Relaxed surfaces of Fe3B2 (P4/mbm)

Miller indices refer to the conventional cell with roughly a = 5.5 Å, c = 2.9 Å. A slab's termination, or an adsorbate's site, needn't be the most stable one. Unless it was free, the lattice is the bulk crystal's, which may come from another functional.

A (201) slab (20 B and 30 Fe atoms, net moment 71.5 μB), relaxed in r2SCAN:
50
Lattice="5.5246 0 0 0 8.0043 0 0 0 23.0561" pbc="T T F"
B 4.848 0.589 7.156
B 3.439 4.591 7.156
Fe 3.808 2.441 7.358
Fe 4.479 6.443 7.358
Fe 2.764 0.202 7.506
Fe 5.522 4.204 7.506
B 2.099 3.686 7.727
B 0.663 7.688 7.727
Fe 0.902 1.852 7.88
Fe 1.86 5.854 7.88
B 4.908 2.721 9.09
B 3.379 6.723 9.09
Fe 4.542 0.549 9.29
Fe 3.745 4.551 9.29
Fe 2.749 2.277 9.503
Fe 0.013 6.279 9.503
Fe 0.971 3.999 9.814
Fe 1.791 8.001 9.814
B 0.634 1.829 10.001
B 2.129 5.832 10.001
B 3.396 0.821 11.083
B 4.891 4.823 11.083
Fe 4.553 2.66 11.238
Fe 3.734 6.662 11.238
Fe 0 0.378 11.528
Fe 2.762 4.38 11.528
Fe 1.79 2.099 11.818
Fe 0.972 6.101 11.818
B 0.634 3.938 11.973
B 2.129 7.94 11.973
B 3.396 2.929 13.055
B 4.891 6.931 13.055
Fe 3.733 0.759 13.242
Fe 4.554 4.761 13.242
Fe 5.511 2.481 13.554
Fe 2.776 6.484 13.554
Fe 0.983 0.207 13.766
Fe 1.78 4.209 13.766
B 2.145 2.037 13.966
B 0.617 6.039 13.966
Fe 3.665 2.906 15.176
Fe 4.622 6.908 15.176
B 4.862 1.072 15.329
B 3.425 5.075 15.329
Fe 2.76 0.554 15.55
Fe 0.002 4.557 15.55
Fe 1.045 2.318 15.698
Fe 1.717 6.32 15.698
B 0.676 0.167 15.9
B 2.086 4.169 15.9

A (201) slab with O added as an adsorbate (40 B, 60 Fe and 1 O atoms, net moment 143.7 μB), relaxed in r2SCAN with the first 52 atoms held:
101
Lattice="5.5246 8.0043 0 -5.5246 8.0043 0 0 0 23.0561" pbc="T T F"
B -2.086 4.591 5.906
B -0.676 8.593 5.906
B 4.848 8.593 5.906
B -2.086 12.596 5.906
Fe -1.045 6.443 6.108
Fe -1.717 10.445 6.108
Fe 3.808 10.445 6.108
Fe -1.045 14.447 6.108
Fe -0.002 4.204 6.256
Fe -2.76 8.206 6.256
Fe 2.764 8.206 6.256
Fe -0.002 12.208 6.256
B 2.099 3.686 6.477
B -4.862 7.688 6.477
B 0.663 7.688 6.477
B 2.099 11.69 6.477
Fe 0.902 1.852 6.63
Fe -3.665 5.854 6.63
Fe 1.86 5.854 6.63
Fe 0.902 9.856 6.63
B -0.617 2.721 7.84
B -2.145 6.723 7.84
B 3.379 6.723 7.84
B -0.617 10.725 7.84
Fe -1.78 4.551 8.04
Fe -0.983 8.553 8.04
Fe 4.542 8.553 8.04
Fe -1.78 12.555 8.04
Fe 0.013 6.279 8.253
Fe -2.776 10.281 8.253
Fe 2.749 10.281 8.253
Fe 0.013 14.284 8.253
Fe 0.971 3.999 8.564
Fe -3.733 8.001 8.564
Fe 1.791 8.001 8.564
Fe 0.971 12.004 8.564
B 0.634 1.829 8.751
B -3.396 5.832 8.751
B 2.129 5.832 8.751
B 0.634 9.834 8.751
B -0.634 4.823 9.833
B -2.129 8.825 9.833
B 3.396 8.825 9.833
B -0.634 12.827 9.833
Fe -0.972 2.66 9.988
Fe -1.79 6.662 9.988
Fe 3.734 6.662 9.988
Fe -0.972 10.664 9.988
Fe 0 0.378 10.278
Fe -2.762 4.38 10.278
Fe 2.762 4.38 10.278
Fe 0 8.382 10.278
Fe 0.97 6.099 10.568
Fe -3.735 10.105 10.571
Fe 1.792 10.105 10.561
Fe 0.966 14.103 10.565
B 0.637 3.94 10.742
B -3.398 7.938 10.719
B 2.129 7.94 10.724
B 0.631 11.943 10.719
B -0.631 6.928 11.805
B -2.132 10.928 11.802
B 3.398 10.932 11.8
B -0.635 14.935 11.8
Fe -0.963 4.756 12.007
Fe -1.796 8.761 11.976
Fe 3.738 8.766 11.988
Fe -0.979 12.765 11.999
Fe -0.008 2.481 12.319
Fe -2.749 6.484 12.293
Fe 2.771 6.485 12.298
Fe -0.008 10.482 12.287
Fe -4.547 8.207 12.508
Fe 0.979 8.213 12.508
Fe 1.779 12.213 12.509
Fe 1.789 4.199 12.573
B 0.621 6.033 12.726
B -3.379 10.034 12.715
B 2.139 10.037 12.705
B 0.621 14.04 12.711
Fe -1.877 2.903 13.913
Fe -0.914 6.911 13.922
Fe 4.626 6.914 13.914
Fe -1.822 10.878 13.893
B -0.668 1.056 14.046
B -2.125 5.074 14.022
B 3.449 5.087 14.005
B -0.67 9.08 14.085
Fe -2.771 8.551 14.283
Fe 2.758 8.567 14.295
Fe 0.004 12.558 14.305
Fe -0.059 4.58 14.364
Fe -3.809 6.317 14.439
Fe 1.744 6.38 14.442
Fe 1.037 10.324 14.438
Fe 1.028 2.274 14.511
B -4.855 8.143 14.636
B 2.08 12.173 14.644
B 0.665 8.182 14.651
B 2.289 4.157 14.821
O 1.284 3.986 15.707

A (201) slab (40 B and 60 Fe atoms, net moment 142.9 μB), relaxed in r2SCAN with the first 52 atoms held:
100
Lattice="5.5246 8.0043 0 -5.5246 8.0043 0 0 0 23.0561" pbc="T T F"
B -2.086 4.591 5.906
B -0.676 8.593 5.906
B 4.848 8.593 5.906
B -2.086 12.596 5.906
Fe -1.045 6.443 6.108
Fe -1.717 10.445 6.108
Fe 3.808 10.445 6.108
Fe -1.045 14.447 6.108
Fe -0.002 4.204 6.256
Fe -2.76 8.206 6.256
Fe 2.764 8.206 6.256
Fe -0.002 12.208 6.256
B 2.099 3.686 6.477
B -4.862 7.688 6.477
B 0.663 7.688 6.477
B 2.099 11.69 6.477
Fe 0.902 1.852 6.63
Fe -3.665 5.854 6.63
Fe 1.86 5.854 6.63
Fe 0.902 9.856 6.63
B -0.617 2.721 7.84
B -2.145 6.723 7.84
B 3.379 6.723 7.84
B -0.617 10.725 7.84
Fe -1.78 4.551 8.04
Fe -0.983 8.553 8.04
Fe 4.542 8.553 8.04
Fe -1.78 12.555 8.04
Fe 0.013 6.279 8.253
Fe -2.776 10.281 8.253
Fe 2.749 10.281 8.253
Fe 0.013 14.284 8.253
Fe 0.971 3.999 8.564
Fe -3.733 8.001 8.564
Fe 1.791 8.001 8.564
Fe 0.971 12.004 8.564
B 0.634 1.829 8.751
B -3.396 5.832 8.751
B 2.129 5.832 8.751
B 0.634 9.834 8.751
B -0.634 4.823 9.833
B -2.129 8.825 9.833
B 3.396 8.825 9.833
B -0.634 12.827 9.833
Fe -0.972 2.66 9.988
Fe -1.79 6.662 9.988
Fe 3.734 6.662 9.988
Fe -0.972 10.664 9.988
Fe 0 0.378 10.278
Fe -2.762 4.38 10.278
Fe 2.762 4.38 10.278
Fe 0 8.382 10.278
Fe 0.972 6.101 10.568
Fe -3.734 10.103 10.568
Fe 1.791 10.103 10.568
Fe 0.972 14.106 10.567
B 0.634 3.938 10.723
B -3.396 7.94 10.722
B 2.128 7.94 10.723
B 0.634 11.942 10.722
B -0.634 6.93 11.805
B -2.128 10.932 11.805
B 3.396 10.932 11.805
B -0.634 14.934 11.805
Fe -0.971 4.76 11.992
Fe -1.792 8.762 11.992
Fe 3.733 8.762 11.992
Fe -0.97 12.764 11.992
Fe -0.014 2.481 12.303
Fe -2.749 6.483 12.302
Fe 2.776 6.483 12.303
Fe -0.014 10.485 12.303
Fe 1.781 4.208 12.515
Fe -4.542 8.211 12.515
Fe 0.982 8.211 12.516
Fe 1.78 12.213 12.515
B 0.618 6.038 12.716
B -3.38 10.041 12.716
B 2.144 10.041 12.716
B 0.618 14.043 12.716
Fe -1.861 2.903 13.926
Fe -0.903 6.905 13.927
Fe 4.623 6.906 13.925
Fe -1.86 10.908 13.927
B -0.664 1.069 14.079
B -2.099 5.07 14.078
B 3.425 5.072 14.078
B -0.664 9.074 14.079
Fe 0.003 4.555 14.3
Fe -2.765 8.557 14.299
Fe 2.76 8.557 14.299
Fe 0.001 12.56 14.299
Fe 1.045 2.316 14.447
Fe -3.806 6.317 14.446
Fe 1.717 6.317 14.448
Fe 1.044 10.32 14.447
B 2.085 4.167 14.65
B -4.848 8.168 14.649
B 0.676 8.169 14.65
B 2.085 12.171 14.65
